Relaxed crystal structures

InNbO4 (P2/c), relaxed in PBE:
{"group": "P2/c", "cell": {"a": 4.895, "b": 5.875, "c": 5.2, "beta": 91.04}, "sites": [["In", "2e", 0, 0.1806, 0.25], ["Nb", "2f", 0.5, 0.6762, 0.25], ["O", "4g", 0.241, 0.1216, 0.5999], ["O", "4g", 0.2869, 0.3966, 0.0619]]}

YNbO4 (I41/a), relaxed in PBE:
{"group": "I4_1/a", "origin": 2, "cell": {"a": 5.232, "c": 11.105}, "sites": [["Nb", "4a", 0, 0.25, 0.125], ["Y", "4b", 0, 0.25, 0.625], ["O", "16f", 0.1742, -0.002, 0.2136]]}

Ca2InNbO6 (P21/c), relaxed in PBE:
{"group": "P2_1/n", "cell": {"a": 5.557, "b": 5.77, "c": 7.994, "beta": 89.86}, "sites": [["Ca", "4e", 0.9857, 0.0544, 0.2468], ["In", "2c", 0, 0.5, 0], ["Nb", "2b", 0.5, 0, 0], ["O", "4e", 0.1073, 0.4579, 0.262], ["O", "4e", 0.6846, 0.2869, 0.0611], ["O", "4e", 0.2084, 0.1888, 0.9484]]}

LuNbO4 (P2/c), relaxed in PBE:
{"group": "P2/c", "cell": {"a": 5.087, "b": 5.445, "c": 5.279, "beta": 95.61}, "sites": [["Lu", "2e", 0, 0.2393, 0.25], ["Nb", "2f", 0.5, 0.7043, 0.25], ["O", "4g", 0.2493, 0.0802, 0.5926], ["O", "4g", 0.2624, 0.4364, -0.0139]]}

LiNbO3 (R-3c), relaxed in PBE:
{"group": "R-3c", "cell": {"a": 5.241, "c": 30.216}, "sites": [["Li", "12c", 0, 0, 0.0668], ["Nb", "12c", 0, 0, 0.1767], ["O", "36f", 0.0128, 0.6378, 0.0367]]}

LiNbO3 (C2/c), relaxed in PBE:
{"group": "C2/c", "cell": {"a": 5.368, "b": 9.088, "c": 10.815, "beta": 114.41}, "sites": [["Li", "8f", 0.1591, 0.0028, 0.1791], ["Nb", "8f", 0.0174, 0.3299, 0.0231], ["O", "8f", 0.7191, 0.0015, 0.1177], ["O", "8f", 0.269, 0.1776, 0.1053], ["O", "8f", 0.2668, 0.8201, 0.1066]]}

Mg3Nb2O8 (R-3m), relaxed in PBE:
{"group": "R-3m", "cell": {"a": 6.16, "c": 14.621}, "sites": [["Mg", "9d", 0.5, 0, 0.5], ["Nb", "6c", 0, 0, 0.377], ["O", "6c", 0, 0, 0.2439], ["O", "18h", 0.8385, 0.1615, 0.422]]}

AlNbO4 (Cmcm), relaxed in PBE:
{"group": "Cmcm", "cell": {"a": 5.706, "b": 8.638, "c": 5.937}, "sites": [["Al", "4a", 0, 0, 0], ["Nb", "4c", 0, 0.3499, 0.25], ["O", "8f", 0, 0.2183, 0.0158], ["O", "8g", 0.2738, 0.4831, 0.25]]}
